Relaxed structures: I4/mmm In(110) on Fd-3m LaPt2(111)

12 cells of In(110) on 5 of LaPt2(111), with [001] along [1-21]; the film is strained by +1.2% and −1.7% in the plane and +0.8% along its normal. The learned potential PET-MAD placed the film on the substrate, for up to three pairs of terminations. DFT then relaxed up to 6 Å on each side of the interface, with the rest of the substrate held and the rest of the film rigid, and the same atoms of each slab alone.

The interface (In60La30Pt60), relaxed in r2SCAN+rVV10:
150
Lattice="0 9.554 0 -13.7899 -4.777 0 0 0 38.4" pbc="T T F"
La -8.279 -1.581 7.111
La -11.037 3.196 7.111
La -5.521 3.196 7.111
La -0.005 3.196 7.111
La -2.763 7.973 7.111
Pt -12.412 -3.989 8.617
Pt -11.027 -1.576 8.622
Pt -5.511 -1.576 8.622
Pt -12.39 0.794 8.625
Pt -9.654 0.788 8.617
Pt -6.874 0.794 8.625
Pt -4.138 0.788 8.617
Pt -1.358 0.794 8.625
Pt -13.785 3.201 8.622
Pt -8.269 3.201 8.622
Pt -2.753 3.201 8.622
Pt -9.632 5.571 8.625
Pt -6.896 5.565 8.617
Pt -4.116 5.571 8.625
Pt -1.38 5.565 8.617
La -8.273 -1.588 10.387
La -11.031 3.188 10.387
La -5.515 3.189 10.387
La 0.001 3.189 10.387
La -2.757 7.965 10.387
Pt -11.032 -3.186 10.882
Pt -8.274 1.591 10.882
Pt -2.758 1.591 10.882
Pt -5.516 6.368 10.882
Pt 0 6.368 10.882
La -11.034 0.003 11.443
La -5.519 0.003 11.443
La -0.003 0.003 11.443
La -8.277 4.78 11.443
La -2.761 4.78 11.443
Pt -12.411 -2.388 13.129
Pt -9.653 -2.389 13.129
Pt -6.895 -2.388 13.129
Pt -8.274 0 13.129
Pt -2.758 0 13.129
Pt -12.411 2.389 13.129
Pt -9.653 2.388 13.129
Pt -6.895 2.388 13.129
Pt -4.137 2.388 13.129
Pt -1.379 2.389 13.129
Pt -11.032 4.777 13.129
Pt -5.516 4.777 13.129
Pt 0 4.777 13.129
Pt -4.137 7.165 13.129
Pt -1.379 7.165 13.129
La -11.039 0.002 14.833
La -5.521 0.011 14.811
La -0.03 0.027 14.824
La -2.743 4.748 14.819
La -8.267 4.775 14.804
Pt -11.046 3.17 15.321
Pt -8.29 -1.595 15.381
Pt -5.513 3.165 15.354
Pt -0.004 3.2 15.385
Pt -2.726 7.964 15.364
La -11.038 -3.22 16.001
La -8.279 1.628 16.041
La -5.483 6.349 15.962
La -0.013 6.41 15.96
La -2.793 1.577 16.097
Pt -4.144 -0.766 17.529
Pt -12.419 3.973 17.524
Pt -9.667 3.968 17.512
Pt -13.74 -3.164 17.596
Pt -12.427 -0.768 17.631
Pt -9.676 -0.778 17.615
Pt -6.898 -0.803 17.599
Pt -11.052 1.596 17.552
Pt -5.534 1.594 17.608
Pt -6.926 3.989 17.55
Pt -4.148 4.01 17.559
Pt -1.401 3.98 17.637
Pt -8.357 6.362 17.615
Pt -2.778 6.378 17.572
Pt -1.37 8.795 17.713
La -0.124 6.21 19.363
La -5.955 6.481 19.366
La -10.918 -2.882 19.538
La -8.18 1.024 19.614
La -2.16 1.823 19.657
Pt -8.37 4.421 19.846
Pt -5.254 0.062 19.889
Pt -11.042 0.241 19.911
In -5.45 3.193 19.949
Pt -13.392 4.844 19.87
Pt -3.023 4.906 19.908
In -10.966 3.252 19.97
In -2.997 7.927 19.982
In -8.302 6.237 21.835
In -13.307 -2.994 22.012
In -1.364 4.266 22.025
In -0.817 8.454 21.998
In -6.217 -1.227 22.132
In -9.995 -0.706 22.208
In -4.434 1.247 22.171
In -12.276 1.38 22.193
In -8.059 3.119 22.182
In -4.243 5.768 22.192
In -10.768 -3.206 23.77
In -1.894 1.345 23.914
In -3.816 -1.184 24.082
In -10.158 2.035 24.225
In -1.213 6.449 24.237
In -12.613 -0.718 24.34
In -6.081 2.211 24.347
In -12.721 4.146 24.348
In -7.986 -0.512 24.424
In -3.505 4.132 24.44
In -8.037 4.885 24.503
In -12.662 -2.734 26.632
In -8.065 -2.734 26.632
In -10.364 -0.346 26.632
In -5.767 -0.346 26.632
In -1.17 -0.346 26.632
In -12.662 2.043 26.632
In -8.065 2.043 26.632
In -3.469 2.043 26.632
In -10.364 4.431 26.632
In -5.767 4.431 26.632
In -1.17 4.431 26.632
In -3.469 6.82 26.632
In -10.364 -2.74 28.964
In -12.662 -0.351 28.964
In -8.066 -0.352 28.964
In -3.469 -0.352 28.964
In -10.364 2.037 28.964
In -5.767 2.037 28.964
In -1.171 2.037 28.964
In -12.662 4.426 28.964
In -8.066 4.426 28.964
In -3.469 4.426 28.964
In -5.767 6.814 28.964
In -1.171 6.814 28.964
In -12.662 -2.735 31.319
In -8.065 -2.735 31.319
In -10.363 -0.347 31.319
In -5.766 -0.347 31.319
In -1.17 -0.347 31.319
In -12.662 2.042 31.319
In -8.065 2.042 31.319
In -3.468 2.042 31.319
In -10.363 4.43 31.319
In -5.766 4.43 31.319
In -1.17 4.43 31.319
In -3.468 6.819 31.319

The strained slab of I4/mmm In(110) alone (In60), relaxed in r2SCAN+rVV10:
60
Lattice="0 9.554 0 -13.7899 -4.777 0 0 0 22.4" pbc="T T F"
In -12.658 -2.744 6.513
In -8.061 -2.744 6.513
In -10.36 -0.355 6.513
In -5.763 -0.355 6.513
In -1.166 -0.355 6.513
In -12.658 2.033 6.513
In -8.061 2.033 6.513
In -3.465 2.033 6.513
In -10.36 4.422 6.513
In -5.763 4.422 6.513
In -1.166 4.422 6.513
In -3.465 6.81 6.513
In -10.36 -2.746 8.868
In -12.659 -0.357 8.868
In -8.062 -0.358 8.868
In -3.465 -0.358 8.868
In -10.36 2.031 8.868
In -5.763 2.031 8.868
In -1.167 2.031 8.868
In -12.659 4.42 8.868
In -8.062 4.42 8.868
In -3.465 4.42 8.868
In -5.763 6.808 8.868
In -1.167 6.808 8.868
In -12.657 -2.745 11.2
In -8.061 -2.745 11.2
In -10.359 -0.356 11.2
In -5.763 -0.356 11.2
In -1.166 -0.356 11.2
In -12.657 2.032 11.2
In -8.061 2.032 11.2
In -3.464 2.032 11.2
In -10.359 4.421 11.2
In -5.763 4.421 11.2
In -1.166 4.421 11.2
In -3.464 6.809 11.2
In -10.359 -2.751 13.532
In -12.658 -0.362 13.532
In -8.061 -0.362 13.532
In -3.464 -0.362 13.532
In -10.359 2.026 13.532
In -5.763 2.026 13.532
In -1.166 2.026 13.532
In -12.658 4.415 13.532
In -8.061 4.415 13.532
In -3.464 4.415 13.532
In -5.763 6.803 13.532
In -1.166 6.803 13.532
In -12.657 -2.746 15.887
In -8.06 -2.746 15.887
In -10.359 -0.357 15.887
In -5.762 -0.357 15.887
In -1.165 -0.357 15.887
In -12.657 2.031 15.887
In -8.06 2.031 15.887
In -3.464 2.031 15.887
In -10.359 4.42 15.887
In -5.762 4.42 15.887
In -1.165 4.42 15.887
In -3.464 6.808 15.887

The interface (In60La30Pt60), relaxed in r2SCAN+rVV10:
150
Lattice="0 9.554 0 -13.7899 -4.777 0 0 0 38.4" pbc="T T F"
Pt -13.776 -4.752 7.418
Pt -11.018 0.025 7.418
Pt -5.502 0.025 7.418
Pt -8.26 4.802 7.418
Pt -2.744 4.802 7.418
La -8.278 -1.587 7.712
La -11.036 3.19 7.712
La -5.52 3.19 7.712
La -0.004 3.19 7.712
La -2.762 7.967 7.712
Pt -12.404 -3.99 9.635
Pt -11.039 -1.592 9.625
Pt -5.523 -1.592 9.625
Pt -12.407 0.802 9.63
Pt -9.646 0.787 9.635
Pt -6.891 0.802 9.63
Pt -4.13 0.787 9.635
Pt -1.375 0.802 9.63
Pt -8.281 3.185 9.625
Pt -2.765 3.185 9.625
Pt -9.649 5.579 9.63
Pt -6.888 5.564 9.635
Pt -4.133 5.579 9.63
Pt -1.372 5.564 9.635
Pt -0.007 7.962 9.625
La -8.275 -1.593 11.24
La -11.033 3.184 11.24
La -5.518 3.184 11.24
La -0.002 3.184 11.24
La -2.76 7.961 11.24
Pt -11.033 -3.187 11.853
Pt -8.275 1.59 11.853
Pt -2.759 1.59 11.853
Pt -5.517 6.367 11.853
Pt -0.001 6.367 11.853
La -11.036 -0.001 12.405
La -5.52 -0.001 12.405
La -0.004 -0.001 12.405
La -8.278 4.776 12.405
La -2.762 4.776 12.405
Pt -12.411 -2.388 14.082
Pt -9.653 -2.389 14.082
Pt -6.895 -2.388 14.082
Pt -8.274 0 14.082
Pt -2.758 0 14.082
Pt -12.411 2.389 14.082
Pt -9.653 2.388 14.082
Pt -6.895 2.388 14.082
Pt -4.137 2.388 14.082
Pt -1.379 2.389 14.082
Pt -11.032 4.777 14.082
Pt -5.516 4.777 14.082
Pt 0 4.777 14.082
Pt -4.137 7.165 14.082
Pt -1.379 7.165 14.082
La -11.031 -0.005 15.802
La -5.502 -0.004 15.81
La -13.785 4.774 15.808
La -8.268 4.779 15.816
La -2.753 4.766 15.812
Pt -13.786 -1.598 16.305
Pt -8.267 -1.611 16.315
Pt -11.051 3.178 16.314
Pt -5.509 3.189 16.32
Pt -2.764 7.964 16.315
La -8.266 1.586 16.833
La -11.03 -3.19 16.876
La -2.754 1.584 16.883
La -5.509 6.37 16.874
La 0.001 6.372 16.867
Pt -12.407 -0.781 18.541
Pt -9.643 3.98 18.53
Pt -13.779 -3.171 18.558
Pt -9.635 -0.808 18.562
Pt -6.887 -0.808 18.566
Pt -4.12 -0.796 18.597
Pt -11.013 1.611 18.575
Pt -5.51 1.594 18.565
Pt -12.375 3.983 18.619
Pt -6.879 3.974 18.59
Pt -4.146 3.98 18.602
Pt -1.365 3.987 18.555
Pt -8.265 6.378 18.607
Pt -2.743 6.387 18.563
Pt -1.374 8.766 18.562
La -8.274 1.545 20.166
La -11.017 -3.208 20.274
La -2.794 1.628 20.286
La -13.748 1.66 20.255
La -5.526 6.342 20.271
In -11.02 -0.004 20.905
In -0.027 0.038 20.928
In -2.703 4.826 20.902
In -13.773 -1.559 20.974
In -5.528 -0.003 20.975
In -8.302 4.713 20.957
In -8.271 -1.608 21.105
In -5.589 3.12 21.099
In -2.782 7.976 21.062
In -10.94 3.194 21.158
In -3.672 3.268 23.418
In -11.892 -1.609 23.536
In -0.934 1.724 23.534
In -0.837 4.934 23.491
In -6.497 5.005 23.472
In -9.329 0.049 23.574
In -11.976 1.718 23.64
In -11.95 4.807 23.571
In -9.213 6.272 23.645
In -6.508 -1.342 23.739
In -3.844 0.228 23.663
In -7.229 2.091 23.683
In -3.762 6.426 23.663
In -1.031 8.127 23.661
In -13.06 -1.538 26.317
In -8.463 -1.538 26.317
In -10.762 0.851 26.317
In -6.165 0.851 26.317
In -1.568 0.851 26.317
In -13.06 3.239 26.317
In -8.463 3.239 26.317
In -3.866 3.239 26.317
In -10.762 5.628 26.317
In -6.165 5.628 26.317
In -1.568 5.628 26.317
In -3.866 8.016 26.317
In -13.06 -3.932 28.649
In -10.762 -1.544 28.649
In -6.165 -1.544 28.649
In -13.06 0.845 28.649
In -8.463 0.845 28.649
In -3.867 0.845 28.649
In -10.762 3.233 28.649
In -6.165 3.233 28.649
In -1.568 3.233 28.649
In -8.463 5.622 28.649
In -3.867 5.622 28.649
In -1.568 8.01 28.649
In -13.059 -1.539 31.004
In -8.463 -1.539 31.004
In -10.761 0.85 31.004
In -6.164 0.85 31.004
In -1.568 0.85 31.004
In -13.059 3.238 31.004
In -8.463 3.238 31.004
In -3.866 3.238 31.004
In -10.761 5.627 31.004
In -6.164 5.627 31.004
In -1.568 5.627 31.004
In -3.866 8.015 31.004

The interface (In60La30Pt60), relaxed in r2SCAN+rVV10:
150
Lattice="0 9.554 0 -13.7899 -4.777 0 0 0 38.4" pbc="T T F"
Pt -12.434 -3.99 7.6
Pt -11.033 -1.558 7.604
Pt -5.517 -1.558 7.604
Pt -12.386 0.788 7.598
Pt -9.676 0.787 7.6
Pt -6.87 0.788 7.598
Pt -4.16 0.787 7.6
Pt -1.354 0.788 7.598
Pt -8.275 3.219 7.604
Pt -2.759 3.219 7.604
Pt -9.628 5.565 7.598
Pt -6.918 5.564 7.6
Pt -4.112 5.565 7.598
Pt -1.402 5.563 7.6
Pt -0.001 7.996 7.604
La -8.277 -1.589 8.647
La -11.034 3.188 8.647
La -5.519 3.188 8.647
La -0.003 3.188 8.647
La -2.761 7.965 8.647
Pt -11.033 -3.187 9.78
Pt -8.275 1.59 9.78
Pt -2.759 1.59 9.78
Pt -5.517 6.367 9.78
Pt -0.001 6.367 9.78
La -11.036 0.001 10.262
La -5.52 0.001 10.262
La -0.004 0.001 10.262
La -8.278 4.778 10.262
La -2.762 4.778 10.262
Pt -12.411 -2.388 11.974
Pt -9.653 -2.389 11.974
Pt -6.895 -2.388 11.974
Pt -8.274 0 11.974
Pt -2.758 0 11.974
Pt -12.411 2.389 11.974
Pt -9.653 2.388 11.974
Pt -6.895 2.388 11.974
Pt -4.137 2.388 11.974
Pt -1.379 2.389 11.974
Pt -11.032 4.777 11.974
Pt -5.516 4.777 11.974
Pt 0 4.777 11.974
Pt -4.137 7.165 11.974
Pt -1.379 7.165 11.974
La -11.032 0 13.663
La -5.516 0 13.663
La 0 0 13.663
La -8.274 4.777 13.663
La -2.758 4.777 13.663
Pt -8.268 -1.588 14.215
Pt -10.999 3.182 14.202
Pt -5.523 3.189 14.216
Pt -0.003 3.215 14.184
Pt -2.795 7.96 14.203
La -11.018 -3.186 14.697
La -2.772 1.589 14.697
La -0.002 6.382 14.694
La -8.273 1.593 14.757
La -5.518 6.371 14.76
Pt 0.001 1.611 16.385
Pt -12.404 3.994 16.406
Pt -1.382 8.766 16.402
Pt -12.405 -0.788 16.452
Pt -9.644 -0.791 16.48
Pt -6.874 -0.814 16.483
Pt -4.133 -0.809 16.518
Pt -11.043 1.599 16.467
Pt -5.541 1.564 16.472
Pt -9.651 3.966 16.509
Pt -6.911 3.962 16.484
Pt -4.138 3.979 16.479
Pt -1.373 3.997 16.454
Pt -8.247 6.343 16.469
Pt -2.748 6.375 16.468
La -10.935 -3.111 17.962
La -13.785 1.545 17.981
La -2.83 1.677 17.958
La -8.476 1.539 18.147
La -5.323 6.286 18.152
Pt -0.012 0.068 18.597
Pt -11.06 0 18.807
Pt -5.522 -0.031 18.826
Pt -8.263 4.751 18.822
Pt -2.706 4.777 18.806
La -8.074 -1.711 19.138
La -13.767 -1.689 19.157
La -5.702 3.041 19.152
La -2.547 8.191 19.244
La -11.278 3.432 19.251
In -12.38 0.959 21.112
In -1.406 5.697 21.122
In -5.104 -1.587 21.22
In -0.056 0.165 21.217
In -8.704 3.186 21.2
In -10.703 -3.264 21.317
In -9.766 -0.126 21.308
In -6.82 0.804 21.276
In -3.101 1.604 21.306
In -4.055 4.692 21.292
In -6.986 5.575 21.262
In -13.77 -1.622 22.413
In -11.461 3.37 22.828
In -2.31 8.131 22.835
In -7.329 -1.532 23.406
In -6.444 3.211 23.393
In -4.605 0.599 23.735
In -9.075 5.374 23.73
In -11.151 -1.402 23.802
In -2.587 3.493 23.788
In -9.188 1.359 23.889
In -4.611 6.148 23.89
In -13.78 1.226 23.973
In -13.742 -4.092 24.071
In -11.454 -3.728 26.101
In -13.752 -1.339 26.101
In -9.155 -1.339 26.101
In -4.559 -1.339 26.101
In -11.454 1.05 26.101
In -6.857 1.05 26.101
In -2.26 1.05 26.101
In -13.752 3.438 26.101
In -9.155 3.438 26.101
In -4.559 3.438 26.101
In -6.857 5.827 26.101
In -2.26 5.827 26.101
In -13.752 -3.733 28.433
In -11.454 -1.345 28.433
In -6.857 -1.345 28.433
In -13.752 1.044 28.433
In -9.156 1.044 28.433
In -4.559 1.044 28.433
In -11.454 3.432 28.433
In -6.857 3.432 28.433
In -2.261 3.432 28.433
In -9.156 5.821 28.433
In -4.559 5.821 28.433
In -2.261 8.209 28.433
In -11.453 -3.728 30.788
In -13.752 -1.34 30.788
In -9.155 -1.34 30.788
In -4.558 -1.34 30.788
In -11.453 1.049 30.788
In -6.857 1.048 30.788
In -2.26 1.049 30.788
In -13.752 3.437 30.788
In -9.155 3.437 30.788
In -4.558 3.437 30.788
In -6.857 5.825 30.788
In -2.26 5.825 30.788
